Relaxed crystal structures

HfTiGe2S2 (P4/nmm), relaxed in r2SCAN:
{"group": "P4/nmm", "origin": 2, "cell": {"a": 3.569, "c": 15.614}, "sites": [["Ti", "2c", 0.25, 0.25, 0.1082], ["Hf", "2c", 0.25, 0.25, 0.617], ["Ge", "4f", 0.75, 0.25, 0.2419], ["S", "2c", 0.25, 0.25, 0.9418], ["S", "2c", 0.25, 0.25, 0.4385]]}

GeVSe (P4/nmm), relaxed in r2SCAN:
{"group": "P4/nmm", "origin": 2, "cell": {"a": 3.65, "c": 7.563}, "sites": [["V", "2c", 0.25, 0.25, 0.2692], ["Ge", "2a", 0.75, 0.25, 0], ["Se", "2c", 0.25, 0.25, 0.6252]]}

GeVSe (P4/nmm), no spin, relaxed in r2SCAN:
{"group": "P4/nmm", "origin": 2, "cell": {"a": 3.573, "c": 7.525}, "sites": [["V", "2c", 0.25, 0.25, 0.2564], ["Ge", "2a", 0.75, 0.25, 0], ["Se", "2c", 0.25, 0.25, 0.624]]}

Ti2Ge3Se (Cmcm), relaxed in r2SCAN:
{"group": "Cmcm", "cell": {"a": 3.631, "b": 30.092, "c": 3.644}, "sites": [["Ti", "4c", 0, 0.0507, 0.25], ["Ti", "4c", 0, 0.3118, 0.25], ["Ge", "4c", 0, 0.4707, 0.25], ["Ge", "4c", 0, 0.6197, 0.25], ["Ge", "4c", 0, 0.8803, 0.25], ["Se", "4c", 0, 0.2182, 0.25]]}

Ti2Ge2SbS (P4/nmm), relaxed in r2SCAN:
{"group": "P4/nmm", "origin": 2, "cell": {"a": 3.614, "c": 15.87}, "sites": [["Ti", "2c", 0.25, 0.25, 0.1053], ["Ti", "2c", 0.25, 0.25, 0.6333], ["Ge", "4f", 0.75, 0.25, 0.2391], ["S", "2c", 0.25, 0.25, 0.9427], ["Sb", "2c", 0.25, 0.25, 0.4402]]}

Ti2Ge2SbSe (P4/nmm), relaxed in r2SCAN:
{"group": "P4/nmm", "origin": 2, "cell": {"a": 3.654, "c": 16.117}, "sites": [["Ti", "2c", 0.25, 0.25, 0.1141], ["Ti", "2c", 0.25, 0.25, 0.6302], ["Ge", "4f", 0.75, 0.25, 0.2443], ["Se", "2c", 0.25, 0.25, 0.9408], ["Sb", "2c", 0.25, 0.25, 0.4407]]}

Ti3Ge3Sb2S (P4/nmm), relaxed in r2SCAN:
{"group": "P4/nmm", "origin": 2, "cell": {"a": 3.644, "c": 24.12}, "sites": [["Ti", "2c", 0.25, 0.25, 0.069], ["Ti", "2c", 0.25, 0.25, 0.7595], ["Ti", "2c", 0.25, 0.25, 0.4152], ["Ge", "4f", 0.75, 0.25, 0.1568], ["Ge", "2b", 0.75, 0.25, 0.5], ["S", "2c", 0.25, 0.25, 0.9624], ["Sb", "2c", 0.25, 0.25, 0.2888], ["Sb", "2c", 0.25, 0.25, 0.6324]]}

Ti3Ge3Sb2S (P21/m), relaxed in r2SCAN:
{"group": "P2_1/m", "cell": {"a": 11.03, "b": 3.592, "c": 8.132, "beta": 90.93}, "sites": [["Ti", "2e", 0.0664, 0.25, 0.2654], ["Ti", "2e", 0.4162, 0.25, 0.2473], ["Ti", "2e", 0.7696, 0.25, 0.2519], ["Ge", "2e", 0.248, 0.25, 0.0038], ["Ge", "2e", 0.5851, 0.25, 1.003], ["Ge", "2e", 0.9183, 0.25, -0.0101], ["S", "2e", 0.0807, 0.25, 0.6314], ["Sb", "2e", 0.4084, 0.25, 0.6185], ["Sb", "2e", 0.7493, 0.25, 0.6152]]}

Ti3Ge3Sb2S (Cmme), relaxed in r2SCAN:
{"group": "Cmme", "cell": {"a": 15.436, "b": 5.163, "c": 8.076}, "sites": [["Ti", "4g", 0, 0.25, 0.2676], ["Ti", "8n", 0.3418, 0.25, 0.2513], ["Ge", "4a", 0.25, 0, 0], ["Ge", "8h", 0.0818, 0, 0], ["S", "4g", 0, 0.25, 0.6247], ["Sb", "8n", 0.3293, 0.25, 0.6197]]}
